Relaxed point defects in Au3LiO15Sr10 (Cm)

Each is one defect in a periodic cell, named by the atoms that it adds and removes. Nearby atoms may have rearranged, and its site needn't be the most stable one. Unless it was free, the lattice is the bulk crystal's, which may come from another functional.

O in place of one Au atom (Au8Li3O46Sr30, charge -3), loosely relaxed in r2SCAN+rVV10:
87
Lattice="-7.9275 -6.5213 -0.0816 -7.9275 6.5213 -0.0816 0.9746 0 -13.0442" pbc="T T T"
O -6.981 -4.213 -13.118
Sr -12.252 -1.873 -13.128
Sr -6.993 -1.848 -13.102
Sr -6.979 1.843 -13.098
Sr -12.25 1.865 -13.129
O -9.627 2.293 -13.144
O -4.31 2.298 -13.056
O -6.978 4.208 -13.12
O -4.309 -2.304 -13.05
Sr -1.686 -1.888 -13.032
Sr -1.698 1.886 -13.034
O -13.465 -0.004 -11.76
O -8.106 0 -11.753
O -2.842 0.001 -11.648
Sr -9.286 -1.922 -10.653
Sr -9.282 1.922 -10.659
Sr -6.654 -4.596 -10.621
Sr -4.016 -1.916 -10.55
Sr -6.649 4.594 -10.607
O -9.26 -4.491 -10.502
O -11.921 -2.038 -10.533
O -6.628 -2.036 -10.476
Au -11.92 -0.003 -10.525
Sr -4.011 1.917 -10.531
O -11.923 2.035 -10.538
O -6.625 2.034 -10.472
O -9.26 4.491 -10.5
Au -6.633 -0.001 -10.445
Au -1.329 0 -10.388
O -10.279 0.001 -9.426
O -5.123 -0.002 -9.15
O 0.237 -0.003 -9.14
Li -14.104 0.032 -8.071
O -8.891 -2.189 -7.97
O -8.894 2.185 -7.97
Sr -8.876 -4.583 -7.91
Sr -11.464 -1.977 -7.912
Sr -6.331 -1.978 -7.872
Li -9.176 0.014 -7.916
Li -3.651 -0.006 -7.945
Sr -11.474 1.984 -7.946
Sr -6.336 1.971 -7.868
O -3.623 2.051 -7.864
Sr -8.867 4.582 -7.908
O -6.222 -4.46 -7.826
O -3.63 -2.056 -7.849
O -6.222 4.449 -7.818
O -12.252 0.015 -6.672
O -10.738 0.024 -6.605
O -7.543 -0.001 -6.575
O -2.113 -0.002 -6.533
Sr -5.759 -4.523 -5.35
Sr -9 -1.85 -5.434
Sr -9.032 1.826 -5.437
Sr -5.769 4.52 -5.351
O -8.609 -4.487 -5.261
O -6.067 -2.024 -5.253
Sr -3.394 -1.819 -5.325
Sr -3.393 1.818 -5.33
O -8.607 4.484 -5.261
O -11.337 -2.459 -5.153
Au -6.108 -0.001 -5.231
Au -0.664 -0.001 -5.2
O -6.048 2.021 -5.249
O -11.344 2.466 -5.095
O -14.811 0.002 -4.34
O -9.847 -0.011 -3.874
O -4.641 -0.015 -3.81
O -8.266 -2.042 -2.699
Au -13.599 -0.004 -2.747
Au -8.264 -0.005 -2.697
Au -2.95 -0.001 -2.653
O -8.266 2.031 -2.698
O -5.664 4.484 -2.658
O -5.665 -4.494 -2.646
O -2.958 -2.018 -2.603
Sr -10.923 -1.923 -2.626
Sr -10.918 1.911 -2.615
O -2.964 2.02 -2.616
Sr -8.231 -4.507 -2.503
Sr -8.235 4.498 -2.507
Sr -5.588 -1.948 -2.404
Sr -5.591 1.936 -2.412
O -12.157 -0.009 -1.446
O -6.746 -0.004 -1.408
O -1.431 0.001 -1.433
O -10.597 -2.295 -0.109

O in place of one Au atom (Au8Li3O46Sr30, charge -2, atomic moments summing to 0.9 μB), loosely relaxed in r2SCAN+rVV10:
87
Lattice="-7.9275 -6.5213 -0.0816 -7.9275 6.5213 -0.0816 0.9746 0 -13.0442" pbc="T T T"
O -7.003 -4.236 -13.108
O -4.382 -2.262 -13.068
O -4.382 2.263 -13.068
O -7.003 4.237 -13.108
O -13.442 0 -11.831
O -8.168 0.001 -11.754
O -2.843 0 -11.706
Sr -9.346 -1.918 -10.685
Sr -9.347 1.919 -10.685
Sr -6.667 -4.605 -10.64
O -11.952 -2.034 -10.58
Sr -4.045 -1.916 -10.648
Au -11.943 0 -10.559
Sr -4.045 1.917 -10.648
O -11.953 2.035 -10.58
Sr -6.667 4.605 -10.641
O -9.292 -4.487 -10.529
O -6.68 -2.033 -10.496
Au -6.674 0.001 -10.466
O -6.68 2.034 -10.496
O -9.292 4.488 -10.53
Au -1.357 0 -10.417
O -10.388 0 -9.289
O -5.119 0.001 -9.208
O 0.198 0 -9.158
Sr -8.904 -4.563 -7.967
Sr -11.611 -1.96 -8.017
Li -14.251 0 -8.009
Li -8.984 0 -7.988
Li -3.653 0 -7.951
Sr -11.611 1.961 -8.016
Sr -8.904 4.564 -7.967
O -6.304 -4.398 -7.87
O -8.96 -2.126 -7.883
O -3.685 -2.137 -7.864
Sr -6.293 -1.983 -7.931
Sr -6.293 1.984 -7.931
O -8.96 2.126 -7.882
O -3.686 2.138 -7.863
O -6.304 4.399 -7.871
O -12.756 0 -6.665
O -2.198 0 -6.586
O -7.563 0.001 -6.515
O -11.262 -2.03 -5.37
Sr -8.649 -2 -5.391
Sr -3.347 -1.968 -5.413
Au -11.266 0 -5.394
O -11.262 2.031 -5.37
Sr -8.649 2.001 -5.391
Sr -3.347 1.969 -5.412
O -8.628 -4.481 -5.316
O -6.007 -2.027 -5.307
Au -6.027 0 -5.288
O -6.007 2.028 -5.307
O -8.628 4.482 -5.317
Sr -5.969 -4.589 -5.198
Au -0.711 0 -5.229
Sr -5.969 4.59 -5.198
O -4.344 0 -4.185
O -15.07 0 -4.097
O -9.948 0.001 -3.902
O -8.294 -2.032 -2.762
Au -8.277 0 -2.779
O -8.294 2.033 -2.761
O -5.603 -4.143 -2.74
O -2.922 -2.027 -2.714
Au -2.902 0 -2.743
O -2.922 2.027 -2.713
O -5.602 4.144 -2.741
Sr -8.049 -4.607 -2.501
Sr -11.018 -1.951 -2.548
Sr -11.019 1.951 -2.547
Sr -8.049 4.607 -2.502
Sr -5.534 -1.854 -2.438
Sr -5.535 1.855 -2.438
O -12.43 0 -1.762
O -6.874 0 -1.434
O -1.474 0 -1.424
O -11.371 0.001 -0.777
Sr -13.327 -1.875 -0.226
Sr -13.327 1.876 -0.227
O -10.614 -2.351 -0.122
Sr -7.994 -1.869 -0.087
Sr -7.994 1.87 -0.088
O -10.614 2.351 -0.122
Sr -2.634 -1.843 -0.04
Sr -2.634 1.843 -0.039

Li in place of one O atom (Au9Li4O44Sr30, charge +1), loosely relaxed in r2SCAN+rVV10:
87
Lattice="-7.9275 -6.5213 -0.0816 -7.9275 6.5213 -0.0816 0.9746 0 -13.0442" pbc="T T T"
Sr -12.357 -1.888 -13.162
Sr -12.357 1.889 -13.161
Sr -1.699 -1.949 -13.063
Sr -6.868 -1.838 -13.101
Sr -6.869 1.839 -13.101
Sr -1.7 1.951 -13.063
Li -9.503 0.001 -13.012
O -13.442 0.001 -11.806
O -2.824 0.001 -11.772
O -8.161 0.001 -11.744
Sr -6.68 -4.612 -10.611
O -9.299 -4.481 -10.559
O -11.93 -2.037 -10.566
Sr -4.018 -1.902 -10.591
Sr -4.018 1.903 -10.592
O -11.93 2.038 -10.566
O -9.298 4.483 -10.56
Sr -6.68 4.614 -10.612
O -6.649 -2.03 -10.503
Sr -9.294 -1.937 -10.54
Au -11.92 0.001 -10.549
Au -6.653 0.001 -10.462
Au -1.36 0.001 -10.459
Sr -9.295 1.938 -10.54
O -6.65 2.032 -10.502
O -10.374 0.001 -9.276
O -5.117 0.001 -9.218
O 0.168 0.001 -9.167
Li -14.277 0.001 -8.053
Sr -8.954 -4.584 -7.979
Sr -11.616 -1.948 -8.009
Li -8.968 0.002 -7.984
Sr -11.616 1.95 -8.009
Sr -8.955 4.586 -7.979
O -8.95 -2.13 -7.924
O -3.7 -2.148 -7.877
Sr -6.292 -1.985 -7.944
Li -3.679 0.001 -7.938
Sr -6.291 1.986 -7.943
O -8.95 2.131 -7.924
O -3.7 2.15 -7.877
O -6.33 4.423 -7.851
O -6.33 -4.421 -7.85
O -12.763 0.001 -6.645
O -7.531 0.001 -6.56
O -2.305 0.001 -6.562
Sr -6.037 -4.602 -5.368
Sr -8.664 -1.992 -5.446
Sr -3.401 -1.955 -5.417
Au -11.283 0.001 -5.358
Sr -8.664 1.993 -5.446
Sr -3.402 1.956 -5.417
Sr -6.036 4.604 -5.369
O -8.691 -4.476 -5.322
O -11.286 -2.037 -5.348
O -6.024 -2.039 -5.286
Au -6.04 0.001 -5.279
Au -0.773 0.001 -5.267
O -11.286 2.039 -5.347
O -6.025 2.041 -5.285
O -8.69 4.478 -5.322
O -15.122 0.001 -4.164
O -4.504 0.001 -3.981
O -9.915 0 -3.879
O -8.211 -2.042 -2.767
Au -8.199 0.001 -2.8
O -8.211 2.044 -2.767
O -2.919 -2.028 -2.684
Au -13.275 0.001 -2.673
Au -2.915 0.001 -2.708
O -2.919 2.029 -2.683
O -5.476 -4.48 -2.63
Sr -10.837 -2.042 -2.644
Sr -10.837 2.043 -2.643
O -5.475 4.481 -2.63
Sr -8.14 -4.619 -2.482
Sr -5.542 -1.947 -2.478
Sr -5.542 1.948 -2.478
Sr -8.14 4.621 -2.483
O -6.741 0.001 -1.507
O -1.502 0.001 -1.37
O -10.74 -1.899 -0.222
O -10.74 1.901 -0.222
O -8.043 -4.159 -0.084
O -5.298 -2.308 -0.054
O -5.299 2.309 -0.053
O -8.043 4.161 -0.085

Li in place of one O atom (Au9Li4O44Sr30, charge +3), relaxed in r2SCAN+rVV10:
87
Lattice="-7.9275 -6.5213 -0.0816 -7.9275 6.5213 -0.0816 0.9746 0 -13.0442" pbc="T T T"
Sr -12.356 -1.838 -13.165
O -4.492 -2.401 -13.06
Sr -6.894 -1.669 -13.086
Sr -11.941 1.847 -13.09
Sr -6.963 1.958 -13.089
Li -7.008 6.219 -13.056
Sr -1.725 -1.861 -13.019
O -13.589 0.185 -11.884
O -8.109 0.064 -11.769
O -2.878 -0.015 -11.658
Sr -9.291 -1.901 -10.723
O -9.246 -4.474 -10.577
O -11.978 -1.978 -10.638
Au -12.007 0.055 -10.588
Sr -9.271 1.944 -10.608
O -6.653 -1.999 -10.493
Sr -4.031 -1.896 -10.544
Sr -4.028 1.93 -10.513
O -11.933 2.072 -10.532
O -6.628 2.072 -10.475
O -9.265 4.505 -10.508
Sr -6.654 4.603 -10.453
Au -6.641 0.039 -10.45
Au -1.33 0.018 -10.425
Sr -6.614 -4.511 -10.296
O -10.453 0.002 -9.367
O -5.111 0.029 -9.165
O 0.179 0.038 -9.109
Sr -8.984 -4.51 -7.961
Sr -11.557 -1.92 -8.027
Li -14.249 -0.017 -7.995
Li -8.975 0.003 -8.042
Sr -11.536 1.985 -7.996
O -6.296 -4.349 -7.875
O -8.945 -2.041 -7.914
Sr -6.277 -1.884 -7.905
Li -3.669 -0.012 -7.922
Sr -6.276 1.978 -7.902
O -8.952 2.098 -7.903
O -3.636 2.158 -7.871
O -6.296 4.427 -7.881
Sr -8.959 4.578 -7.947
O -3.653 -2.1 -7.82
O -12.731 0.057 -6.665
O -2.223 0.013 -6.486
O -7.45 0.053 -6.511
Sr -8.661 -1.916 -5.453
Sr -5.948 -4.492 -5.45
O -11.286 -2.007 -5.377
Sr -3.353 -1.955 -5.353
Sr -8.64 1.996 -5.432
Sr -3.378 2.01 -5.396
Sr -5.974 4.595 -5.419
O -8.661 -4.448 -5.302
O -5.989 -2 -5.254
Au -11.279 0.023 -5.342
O -11.255 2.059 -5.28
O -8.619 4.519 -5.272
Au -5.971 0.03 -5.222
Au -0.732 0.029 -5.213
O -5.959 2.066 -5.221
O -14.95 0.156 -4.211
O -9.848 -0.09 -3.934
O -4.428 -0.128 -3.885
Sr -8.246 -4.445 -2.786
Au -13.546 0.012 -2.764
Au -8.184 0.033 -2.783
O -8.245 2.065 -2.764
O -8.158 -2 -2.74
Au -2.852 0.059 -2.658
O -2.949 2.073 -2.731
O -5.629 4.507 -2.731
O -5.634 -4.478 -2.594
O -2.867 -1.979 -2.581
Sr -8.225 4.553 -2.586
Sr -10.816 -1.944 -2.462
Sr -10.832 1.931 -2.53
Sr -5.581 1.997 -2.516
Sr -5.533 -1.941 -2.426
O -12.069 -0.045 -1.482
O -6.743 0.077 -1.473
O -1.327 0.199 -1.352
O -10.162 -2.495 -0.169
O -10.532 2.339 -0.118
O -5.316 2.369 -0.098
O -7.947 4.408 -0.115
Sr -2.972 1.822 -0.04

Li in place of one Sr atom (Au9Li4O45Sr29, charge -1), loosely relaxed in r2SCAN+rVV10:
87
Lattice="-7.9275 -6.5213 -0.0816 -7.9275 6.5213 -0.0816 0.9746 0 -13.0442" pbc="T T T"
O -6.933 -4.235 -13.119
Sr -12.252 -1.892 -13.126
Sr -7.004 -1.878 -13.1
Sr -6.943 1.839 -13.072
Sr -12.239 1.89 -13.086
Sr -1.719 -1.896 -12.967
Sr -1.732 1.829 -12.996
O -13.404 -0.032 -11.798
O -8.123 -0.005 -11.754
O -2.895 -0.064 -11.652
Li -4.241 -1.401 -11.53
Sr -9.3 -1.93 -10.652
Sr -9.342 1.929 -10.658
Sr -6.62 -4.596 -10.62
Sr -6.647 4.591 -10.63
O -9.315 -4.52 -10.515
O -11.916 -2.108 -10.538
O -6.679 -2.035 -10.519
Au -11.915 -0.058 -10.508
O -11.925 1.941 -10.543
Sr -4.021 1.865 -10.525
O -6.643 2.03 -10.48
O -9.173 4.457 -10.517
Au -6.645 -0.011 -10.446
Au -1.367 -0.048 -10.398
O -10.361 -0.032 -9.244
O 0.198 0.003 -9.157
O -5.161 0.049 -9.112
Li -14.25 -0.027 -8.055
Sr -8.921 -4.568 -7.996
Sr -11.567 -1.955 -7.995
Sr -6.187 -1.99 -8.018
Li -3.67 -0.265 -8.045
Li -8.947 -0.034 -7.991
Sr -11.576 1.989 -8.04
Sr -8.937 4.544 -7.988
O -8.946 -2.137 -7.86
Sr -6.295 1.955 -7.923
O -8.949 2.112 -7.859
O -6.298 -4.422 -7.843
O -3.658 2.164 -7.834
O -6.317 4.403 -7.82
O -3.685 -2.155 -7.626
O -12.793 0.002 -6.605
O -2.161 0.015 -6.554
O -7.54 -0.013 -6.508
Sr -6.012 -4.545 -5.395
Sr -8.663 -1.997 -5.426
Sr -8.689 1.967 -5.41
Sr -3.353 1.96 -5.422
Sr -6.025 4.54 -5.374
O -8.625 -4.496 -5.299
O -11.302 -2.048 -5.329
Sr -3.34 -1.974 -5.318
Au -11.304 -0.011 -5.327
O -11.296 2.019 -5.305
O -6.027 2.031 -5.263
O -8.644 4.476 -5.308
O -6.028 -2.047 -5.225
Au -6.032 -0.011 -5.243
Au -0.704 -0.007 -5.24
O -4.374 0.051 -4.114
O -15.151 -0.067 -3.967
O -9.869 -0.028 -3.923
Au -13.487 -0.009 -2.81
Au -8.194 -0.013 -2.784
O -5.588 -4.5 -2.714
O -8.227 -2.051 -2.738
O -2.956 -2.052 -2.651
Au -2.952 -0.016 -2.676
O -8.221 2.023 -2.747
O -2.939 2.019 -2.653
O -5.572 4.475 -2.697
Sr -10.843 -1.967 -2.472
Sr -5.565 -1.984 -2.452
Sr -10.843 1.934 -2.461
Sr -8.207 -4.598 -2.42
Sr -5.542 1.958 -2.44
Sr -8.217 4.551 -2.416
O -12.06 -0.004 -1.486
O -6.736 -0.007 -1.494
O -1.53 -0.026 -1.344
O -10.559 -2.325 -0.112
O -5.295 -2.264 -0.124
O -10.572 2.274 -0.108
O -5.276 2.261 -0.067
O -7.896 4.194 -0.082

Li in place of one Au atom (Au8Li4O45Sr30, charge -2), loosely relaxed in r2SCAN+rVV10:
87
Lattice="-7.9275 -6.5213 -0.0816 -7.9275 6.5213 -0.0816 0.9746 0 -13.0442" pbc="T T T"
Sr -12.182 -1.861 -13.154
Sr -12.182 1.859 -13.153
O -4.281 -2.305 -13.082
Sr -7.036 -1.85 -13.101
Sr -7.036 1.849 -13.1
O -4.281 2.302 -13.082
Sr -1.693 -1.873 -13.036
Sr -1.693 1.87 -13.035
O -13.373 -0.001 -11.809
O -8.165 -0.001 -11.699
O -2.829 -0.002 -11.658
Sr -6.624 -4.607 -10.622
Sr -9.306 -1.923 -10.598
Sr -4.008 -1.921 -10.573
Sr -9.306 1.92 -10.597
Sr -4.008 1.918 -10.573
Sr -6.623 4.605 -10.622
O -9.253 -4.487 -10.513
O -11.902 -2.035 -10.53
O -6.636 -2.034 -10.497
Au -11.904 -0.001 -10.494
Au -6.634 -0.001 -10.46
O -11.903 2.032 -10.529
O -6.636 2.032 -10.496
O -9.252 4.485 -10.513
Au -1.317 -0.001 -10.393
O -10.38 -0.001 -9.209
O -5.068 -0.001 -9.22
O 0.251 -0.001 -9.143
Sr -8.877 -4.551 -7.957
Li -14.15 0 -7.953
Li -8.912 -0.001 -8.013
Li -3.625 -0.002 -7.96
Sr -8.877 4.548 -7.957
O -6.293 -4.342 -7.888
O -8.921 -2.103 -7.926
O -3.638 -2.104 -7.853
Sr -6.266 -1.951 -7.927
Sr -11.567 -1.932 -7.878
Sr -11.567 1.929 -7.878
Sr -6.265 1.947 -7.926
O -8.921 2.1 -7.924
O -3.637 2.1 -7.853
O -6.293 4.339 -7.89
O -7.471 -0.001 -6.599
O -2.113 -0.002 -6.58
O -12.8 -0.001 -6.543
Sr -5.902 -4.577 -5.387
Sr -8.739 -1.958 -5.426
Sr -3.368 -1.936 -5.357
Sr -3.368 1.932 -5.357
Sr -8.739 1.954 -5.425
Sr -5.9 4.575 -5.387
O -8.61 -4.492 -5.307
O -11.256 -2.227 -5.294
O -6.002 -2.033 -5.278
Li -11.371 0.001 -5.298
Au -6.014 -0.001 -5.283
O -6.002 2.03 -5.277
O -11.256 2.223 -5.293
O -8.608 4.489 -5.307
Au -0.669 -0.002 -5.244
O -9.772 -0.003 -4.136
O -15.212 0.001 -3.891
O -4.622 -0.002 -3.826
O -8.256 -2.041 -2.755
Au -13.489 -0.001 -2.839
Au -8.25 -0.002 -2.825
O -8.257 2.037 -2.755
O -5.596 -4.49 -2.701
O -2.952 -2.027 -2.666
Au -2.933 -0.002 -2.698
O -2.952 2.024 -2.666
O -5.597 4.488 -2.703
Sr -10.86 -1.958 -2.647
Sr -10.86 1.955 -2.647
Sr -8.213 -4.56 -2.458
Sr -8.213 4.557 -2.459
Sr -5.593 -1.942 -2.408
Sr -5.592 1.94 -2.408
O -12.006 -0.002 -1.58
O -6.843 -0.001 -1.436
O -1.495 -0.001 -1.384
O -7.922 -4.212 -0.081
O -10.574 -2.296 -0.126
O -10.574 2.293 -0.125
O -7.921 4.211 -0.082

Sr in place of one O atom (Au9Li3O44Sr31, charge +2), relaxed in r2SCAN+rVV10:
87
Lattice="-7.9275 -6.5213 -0.0816 -7.9275 6.5213 -0.0816 0.9746 0 -13.0442" pbc="T T T"
Sr -4.604 -4.496 -13.084
O -7.01 -4.186 -13.125
O -4.38 -2.23 -13.073
Sr -1.653 -1.905 -13.062
Sr -6.939 -1.848 -13.093
Sr -6.939 1.848 -13.093
Sr -1.653 1.905 -13.062
O -4.38 2.231 -13.072
Sr -4.605 4.497 -13.085
Sr -10.094 0 -12.953
O -13.369 0 -11.804
O -8.214 0 -11.666
O -2.79 0.001 -11.726
O -11.867 -2.031 -10.572
Sr -3.994 -1.891 -10.601
Sr -3.994 1.891 -10.601
O -11.868 2.031 -10.571
Sr -6.65 -4.62 -10.545
O -9.255 -4.49 -10.519
O -6.639 -2.031 -10.476
Au -11.881 0 -10.509
O -6.64 2.032 -10.475
O -9.255 4.491 -10.52
Sr -6.65 4.62 -10.545
Sr -9.223 -2.019 -10.351
Au -6.651 0 -10.442
Au -1.322 0 -10.421
Sr -9.223 2.019 -10.351
O -10.354 0 -9.216
O -5.099 0 -9.231
O 0.207 0 -9.129
Sr -11.609 -1.971 -7.977
Li -14.239 0 -8.016
Sr -11.61 1.971 -7.976
Sr -8.927 -4.608 -7.924
O -6.288 -4.414 -7.86
O -8.917 -2.152 -7.902
O -3.668 -2.127 -7.869
Sr -6.245 -1.976 -7.919
Li -8.951 0 -7.928
Li -3.651 0 -7.945
Sr -6.246 1.976 -7.919
O -3.669 2.128 -7.868
O -8.918 2.153 -7.902
O -6.287 4.414 -7.861
Sr -8.927 4.609 -7.925
O -12.75 0 -6.651
O -7.512 0 -6.56
O -2.263 0 -6.523
Sr -6.011 -4.593 -5.357
O -11.27 -2.039 -5.366
Sr -8.624 -2.001 -5.444
Sr -3.382 -1.942 -5.412
Au -11.276 0 -5.36
Sr -3.382 1.943 -5.411
O -11.27 2.04 -5.365
Sr -8.625 2.001 -5.444
Sr -6.011 4.593 -5.358
O -8.646 -4.481 -5.294
O -5.996 -2.039 -5.282
Au -6.02 0 -5.284
O -5.997 2.039 -5.281
O -8.645 4.482 -5.295
Au -0.746 0 -5.216
O -15.072 0 -4.124
O -9.947 0 -3.854
O -4.547 0.002 -3.924
O -8.201 -2.043 -2.789
Au -8.222 0 -2.793
O -8.202 2.043 -2.788
Sr -10.831 -2.132 -2.748
O -2.916 -2.007 -2.719
Au -2.899 0 -2.737
O -2.915 2.007 -2.718
Sr -10.831 2.133 -2.748
O -5.463 -4.483 -2.595
Au -13.254 0 -2.598
O -5.462 4.483 -2.596
Sr -8.15 -4.614 -2.515
Sr -5.551 -1.913 -2.454
Sr -5.551 1.914 -2.454
Sr -8.151 4.614 -2.516
O -6.79 0.001 -1.477
O -1.475 0 -1.41
O -10.603 -2.182 -0.356
O -10.606 2.182 -0.355
O -7.985 4.186 -0.082

Sr in place of one O atom (Au9Li3O44Sr31, charge +4), loosely relaxed in r2SCAN+rVV10:
87
Lattice="-7.9275 -6.5213 -0.0816 -7.9275 6.5213 -0.0816 0.9746 0 -13.0442" pbc="T T T"
Sr -12.376 -1.83 -13.142
Sr -6.855 -1.688 -13.081
Sr -6.984 1.974 -13.095
O -4.41 -2.412 -13.049
Sr -11.85 1.831 -13.033
Sr 0.64 0.204 -12.74
O -8.062 0.047 -11.776
O -2.824 -0.012 -11.656
O -13.372 0.164 -11.697
Sr -9.208 -1.948 -10.713
O -9.129 -4.509 -10.635
O -11.856 -1.993 -10.597
Sr -9.187 1.948 -10.558
O -6.587 -2.007 -10.487
Sr -3.972 -1.894 -10.467
Au -11.82 0.038 -10.488
Au -6.589 0.03 -10.457
Sr -3.976 1.924 -10.461
O -11.801 2.062 -10.46
O -6.575 2.061 -10.473
O -9.219 4.496 -10.505
Au -1.281 -0.002 -10.417
Sr -6.558 4.545 -10.322
Sr -6.479 -4.463 -10.148
O -10.277 -0.021 -9.286
O -5.078 0.028 -9.155
O 0.241 0.027 -9.119
Sr -8.961 -4.535 -7.955
Sr -11.483 -1.927 -8.003
Li -14.2 -0.038 -7.964
Li -8.887 -0.019 -8.013
O -8.893 -2.118 -7.919
Sr -6.271 -1.879 -7.889
Li -3.658 -0.011 -7.9
Sr -11.456 1.981 -7.947
Sr -6.273 1.969 -7.894
O -8.907 2.161 -7.899
O -3.601 2.151 -7.908
O -6.257 4.42 -7.875
Sr -8.953 4.592 -7.922
O -6.257 -4.353 -7.834
O -3.631 -2.103 -7.831
O -12.71 0.051 -6.68
O -7.501 0.056 -6.564
O -2.263 0.007 -6.461
Sr -5.946 -4.501 -5.453
Sr -8.674 -1.915 -5.47
O -11.283 -2.006 -5.375
Sr -3.398 -1.962 -5.356
Sr -8.65 2.007 -5.438
Sr -3.407 2.029 -5.435
Sr -5.973 4.601 -5.42
O -8.682 -4.449 -5.339
O -6.033 -2.01 -5.293
Au -11.282 0.02 -5.34
Au -6.023 0.021 -5.283
O -11.266 2.056 -5.265
O -5.992 2.058 -5.259
O -8.639 4.521 -5.268
Au -0.754 0.028 -5.21
O -14.94 0.141 -4.258
O -9.905 -0.079 -3.89
O -4.655 -0.157 -3.835
Sr -8.328 -4.388 -2.895
O -8.191 -1.987 -2.776
Au -8.219 0.036 -2.785
Au -2.979 0.056 -2.818
O -8.29 2.068 -2.769
O -3.067 2.076 -2.835
O -2.956 -1.984 -2.668
Au -13.625 0.006 -2.732
O -5.678 4.507 -2.735
Sr -10.88 1.915 -2.559
Sr -5.674 2.003 -2.572
Sr -8.289 4.537 -2.633
O -5.739 -4.493 -2.519
Sr -10.857 -1.943 -2.474
Sr -5.61 -1.977 -2.438
O -1.448 0.203 -1.633
O -12.132 -0.06 -1.462
O -6.782 0.075 -1.469
O -10.069 -2.619 -0.225
Sr -3.158 1.824 -0.15
O -10.5 2.336 -0.145
O -5.398 2.395 -0.12
O -7.964 4.509 -0.119
Sr -2.875 -1.902 -0.039

Sr in place of one Li atom (Au9Li2O45Sr31, charge +1), loosely relaxed in r2SCAN+rVV10:
87
Lattice="-7.9275 -6.5213 -0.0816 -7.9275 6.5213 -0.0816 0.9746 0 -13.0442" pbc="T T T"
Sr -12.229 -1.847 -13.157
Sr -12.23 1.848 -13.156
O -9.616 -2.294 -13.14
Sr -6.96 -1.834 -13.123
Sr -6.96 1.835 -13.122
O -9.617 2.295 -13.138
O -13.445 0 -11.774
O -8.143 0 -11.764
O -2.97 0 -11.766
Sr -6.773 -4.546 -10.833
Sr -6.773 4.545 -10.833
Sr -9.323 -1.909 -10.703
Sr -9.322 1.909 -10.701
O -9.371 -4.485 -10.566
Sr -4.074 -1.924 -10.628
Sr -4.075 1.924 -10.627
O -9.371 4.486 -10.567
O -11.963 -2.027 -10.513
O -6.679 -2.035 -10.502
Au -11.899 0 -10.546
Au -6.665 0 -10.464
Au -1.499 0.001 -10.474
O -11.963 2.027 -10.513
O -6.679 2.035 -10.502
O -10.383 0.001 -9.247
O -5.105 0 -9.207
O 0.02 0.001 -9.244
Sr -13.877 -0.001 -8.386
Sr -8.946 -4.552 -7.976
Li -8.941 0.001 -7.987
Sr -8.947 4.551 -7.977
Sr -11.411 -2.042 -7.943
Sr -6.277 -1.925 -7.93
Li -3.661 0 -7.948
Sr -6.277 1.925 -7.931
Sr -11.411 2.043 -7.943
O -8.955 -2.118 -7.847
O -3.634 -2.103 -7.797
O -8.954 2.117 -7.846
O -3.634 2.104 -7.796
O -6.37 -4.292 -7.714
O -6.372 4.292 -7.712
O -12.689 -0.002 -6.466
O -7.491 0 -6.534
O -2.171 -0.001 -6.508
Sr -8.61 -1.992 -5.382
Sr -8.612 1.991 -5.38
O -8.627 -4.488 -5.287
Sr -5.983 -4.51 -5.301
O -11.217 -2.039 -5.278
O -5.976 -2.029 -5.255
Sr -3.342 -1.952 -5.33
Au -11.201 -0.001 -5.253
Au -5.994 0 -5.261
O -11.221 2.038 -5.28
O -5.978 2.03 -5.256
Sr -3.342 1.952 -5.329
O -8.626 4.488 -5.286
Sr -5.983 4.51 -5.299
Au -0.684 0 -5.227
O -15.102 0.003 -3.991
O -9.793 0.007 -3.87
O -4.494 0.002 -3.94
Au -13.453 0.001 -2.813
Au -8.122 0 -2.765
O -5.545 -4.487 -2.694
O -8.168 -2.035 -2.734
O -2.915 -2.034 -2.68
Au -2.895 0 -2.702
O -8.165 2.036 -2.732
O -2.914 2.034 -2.679
O -5.546 4.489 -2.695
Sr -8.188 -4.578 -2.453
Sr -10.802 -1.947 -2.472
Sr -10.802 1.948 -2.471
Sr -8.188 4.579 -2.454
Sr -5.528 -1.955 -2.429
Sr -5.527 1.956 -2.428
O -12.02 0.001 -1.498
O -6.695 0 -1.445
O -1.476 0 -1.374
O -7.955 -4.202 -0.105
O -5.307 -2.332 -0.055
O -5.307 2.333 -0.054
O -7.955 4.203 -0.106
Sr -2.732 -1.862 -0.028
Sr -2.733 1.863 -0.027
